Relaxed structures from a DFT study of a free-standing (100) film of 8 cation layers cut from rock salt (Fm-3m) MgO; at -2% biaxial strain, bare

They can include metastable forms, forms that only their symmetry keeps from distorting, and reference structures, such as a clean host or a free molecule. Many lattices were held, and may come from another functional. Learned potentials proposed many of the starting structures, and made any amorphous part.

A bulk crystal (MgO), relaxed in r2SCAN+rVV10 with the lattice of the film's plane held:
{"group": "I4/mmm", "cell": {"a": 2.901, "c": 4.238}, "sites": [["Mg", "2a", 0, 0, 0], ["O", "2b", 0, 0, 0.5]]}

A film (8 Mg and 8 O atoms), relaxed in r2SCAN+rVV10:
16
Lattice="2.9014 0 0 0 2.9014 0 0 0 28.9" pbc="T T F"
O 0 2.888 7.012
Mg 1.451 1.437 7.053
O 1.452 1.436 9.158
Mg 0.001 2.887 9.152
Mg 1.454 1.434 11.275
O 0.004 2.885 11.273
O 1.457 1.431 13.392
Mg 0.007 2.882 13.391
Mg 1.461 1.428 15.509
O 0.01 2.878 15.508
O 1.463 1.425 17.627
Mg 0.013 2.876 17.625
Mg 1.465 1.423 19.748
O 0.014 2.874 19.742
Mg 0.015 2.873 21.847
O 1.465 1.422 21.888
